Relaxed surfaces of CaBiTl2 (P4/mmm)

Miller indices refer to the conventional cell with roughly a = 4.8 Å, c = 4.8 Å. A slab's termination, or an adsorbate's site, needn't be the most stable one. Unless it was free, the lattice is the bulk crystal's, which may come from another functional.

A (001) slab (3 Bi, 3 Ca and 6 Tl atoms), relaxed in r2SCAN+rVV10 with the first 4 atoms held:
12
Lattice="4.7119 0 0 0 4.7119 0 0 0 28.2054" pbc="T T F"
Tl 2.356 0 12.784
Tl 0 2.356 12.784
Ca 0 0 15.421
Bi 2.356 2.356 15.421
Tl 2.356 0 7.369
Tl 0 2.356 7.369
Bi 2.356 2.356 9.845
Ca 0 0 10.327
Tl 2.356 0 18.125
Tl 0 2.356 18.125
Ca 0 0 20.724
Bi 2.356 2.356 20.664
